Relaxed structures: P63/mmc Co(0001) on R-3m SmSI(0001)

13 cells of Co(0001) on 4 of SmSI(0001), with [2-750] along [1-210]; the film is strained by +2.5% and +2.5% in the plane and −2.7% along its normal. The learned potential PET-MAD placed the film on the substrate, for up to three pairs of terminations. DFT then relaxed up to 6 Å on each side of the interface, with the rest of the substrate held and the rest of the film rigid, and the same atoms of each slab alone.

The interface (Co78I16S16Sm16), relaxed in r2SCAN+rVV10:
126
Lattice="9.1134 0 0 -4.5567 7.8925 0 0 0 44.8" pbc="T T F"
I 0 0.001 7.272
I 4.557 0.001 7.272
I -2.279 3.947 7.272
I 2.278 3.947 7.272
Sm -0.001 2.631 9.216
Sm 4.556 2.631 9.216
Sm -2.28 6.577 9.216
Sm 2.277 6.577 9.216
S 2.279 1.316 9.933
S 6.836 1.316 9.933
S 0.001 5.262 9.933
S 4.558 5.262 9.933
S 0 2.631 11.943
S 4.557 2.631 11.943
S -2.278 6.577 11.943
S 2.278 6.577 11.943
Sm 2.278 1.315 12.704
Sm 6.835 1.315 12.704
Sm 0 5.262 12.704
Sm 4.557 5.262 12.704
I 0 0 14.707
I 4.557 0 14.707
I -2.278 3.946 14.707
I 2.278 3.946 14.707
I 0 2.631 18.023
I 4.557 2.631 18.023
I -2.278 6.577 18.023
I 2.278 6.577 18.023
Sm 2.278 1.315 20.025
Sm 6.835 1.315 20.025
Sm 0 5.262 20.025
Sm 4.557 5.262 20.025
S 0 0 20.787
S 4.557 0 20.787
S -2.278 3.946 20.787
S 2.278 3.946 20.787
S 2.282 1.313 22.84
S 6.828 1.326 22.834
S -0.003 5.244 22.833
S 4.573 5.264 22.834
Sm -0.007 0.011 23.516
Sm -2.279 3.946 23.547
Sm 2.291 3.947 23.515
Sm -0.002 7.878 23.516
I 2.283 6.574 25.412
I 0.037 2.648 25.504
I 4.544 2.584 25.504
I -2.309 6.607 25.504
Co 0.853 1.747 28.016
Co 3.316 2.354 28.016
Co 5.767 2.955 28.004
Co -0.891 3.571 28.004
Co -2.655 5.389 28.003
Co 2.256 6.603 28.015
Co -1.95 7.813 28.018
Co 5.062 0.529 28.061
Co 7.515 1.135 28.069
Co 1.561 4.174 28.062
Co 4.008 4.784 28.069
Co -0.193 5.995 28.069
Co 4.71 7.211 28.062
Co 1.199 0.339 29.913
Co 3.64 0.932 29.912
Co 6.104 1.554 29.925
Co -0.552 2.155 29.914
Co 1.907 2.749 29.911
Co 4.354 3.359 29.914
Co 6.806 3.971 29.892
Co 0.136 4.573 29.924
Co 2.594 5.189 29.927
Co 5.062 5.786 29.925
Co -1.613 6.4 29.915
Co 0.852 7.009 29.925
Co 3.299 7.608 29.926
Co 5.08 0.539 31.942
Co 7.534 1.142 31.941
Co 0.872 1.751 31.94
Co 3.33 2.358 31.94
Co 5.783 2.969 31.94
Co -0.882 3.57 31.941
Co 1.573 4.175 31.942
Co 4.028 4.786 31.942
Co -2.627 5.389 31.94
Co -0.176 6 31.942
Co 2.277 6.607 31.947
Co 4.734 7.213 31.942
Co -1.93 7.82 31.94
Co 1.223 0.338 33.88
Co 3.676 0.945 33.88
Co 6.13 1.552 33.88
Co -0.53 2.16 33.88
Co 1.923 2.767 33.88
Co 4.377 3.374 33.88
Co -2.283 3.981 33.88
Co 0.171 4.588 33.88
Co 2.624 5.195 33.88
Co 5.078 5.802 33.88
Co -1.582 6.409 33.88
Co 0.872 7.016 33.88
Co 3.326 7.624 33.88
Co 5.078 0.541 35.826
Co 7.532 1.148 35.826
Co 0.872 1.755 35.826
Co 3.326 2.362 35.826
Co 5.779 2.969 35.826
Co -0.881 3.576 35.826
Co 1.573 4.183 35.826
Co 4.027 4.79 35.826
Co -2.633 5.397 35.826
Co -0.18 6.005 35.826
Co 2.274 6.612 35.826
Co 4.728 7.219 35.826
Co -1.932 7.826 35.826
Co 1.223 0.338 37.773
Co 3.676 0.945 37.773
Co 6.13 1.552 37.773
Co -0.53 2.16 37.773
Co 1.923 2.767 37.773
Co 4.377 3.374 37.773
Co -2.283 3.981 37.773
Co 0.171 4.588 37.773
Co 2.624 5.195 37.773
Co 5.078 5.802 37.773
Co -1.582 6.409 37.773
Co 0.872 7.016 37.773
Co 3.326 7.624 37.773

The strained slab of P63/mmc Co(0001) alone (Co78), relaxed in r2SCAN+rVV10:
78
Lattice="9.1134 0 0 -4.5567 7.8925 0 0 0 23.04" pbc="T T F"
Co 5.063 0.529 6.636
Co 7.517 1.136 6.636
Co 0.857 1.743 6.636
Co 3.31 2.35 6.636
Co 5.764 2.957 6.636
Co -0.896 3.564 6.636
Co 1.558 4.172 6.636
Co 4.011 4.779 6.636
Co -2.648 5.386 6.636
Co -0.195 5.993 6.636
Co 2.259 6.6 6.636
Co 4.713 7.207 6.636
Co -1.947 7.814 6.636
Co 1.2 0.325 8.525
Co 3.654 0.932 8.525
Co 6.108 1.539 8.525
Co -0.552 2.147 8.525
Co 1.901 2.754 8.525
Co 4.355 3.361 8.525
Co 6.809 3.968 8.525
Co 0.149 4.575 8.525
Co 2.602 5.182 8.525
Co 5.056 5.789 8.525
Co -1.604 6.396 8.525
Co 0.85 7.003 8.525
Co 3.304 7.611 8.525
Co 5.066 0.531 10.555
Co 7.52 1.138 10.555
Co 0.86 1.745 10.555
Co 3.314 2.352 10.555
Co 5.767 2.959 10.555
Co -0.893 3.567 10.555
Co 1.561 4.174 10.555
Co 4.014 4.781 10.555
Co -2.645 5.388 10.555
Co -0.192 5.995 10.555
Co 2.262 6.602 10.555
Co 4.715 7.209 10.555
Co -1.944 7.816 10.555
Co 1.208 0.328 12.493
Co 3.661 0.935 12.493
Co 6.115 1.542 12.493
Co -0.545 2.149 12.493
Co 1.909 2.756 12.493
Co 4.362 3.363 12.493
Co 6.816 3.971 12.493
Co 0.156 4.578 12.493
Co 2.61 5.185 12.493
Co 5.063 5.792 12.493
Co -1.597 6.399 12.493
Co 0.857 7.006 12.493
Co 3.311 7.613 12.493
Co 5.063 0.53 14.44
Co 7.517 1.137 14.44
Co 0.857 1.744 14.44
Co 3.311 2.352 14.44
Co 5.764 2.959 14.44
Co -0.896 3.566 14.44
Co 1.558 4.173 14.44
Co 4.012 4.78 14.44
Co -2.648 5.387 14.44
Co -0.195 5.994 14.44
Co 2.259 6.601 14.44
Co 4.713 7.208 14.44
Co -1.947 7.816 14.44
Co 1.208 0.328 16.386
Co 3.661 0.935 16.386
Co 6.115 1.542 16.386
Co -0.545 2.149 16.386
Co 1.909 2.756 16.386
Co 4.362 3.363 16.386
Co 6.816 3.971 16.386
Co 0.156 4.578 16.386
Co 2.61 5.185 16.386
Co 5.063 5.792 16.386
Co -1.597 6.399 16.386
Co 0.857 7.006 16.386
Co 3.311 7.613 16.386
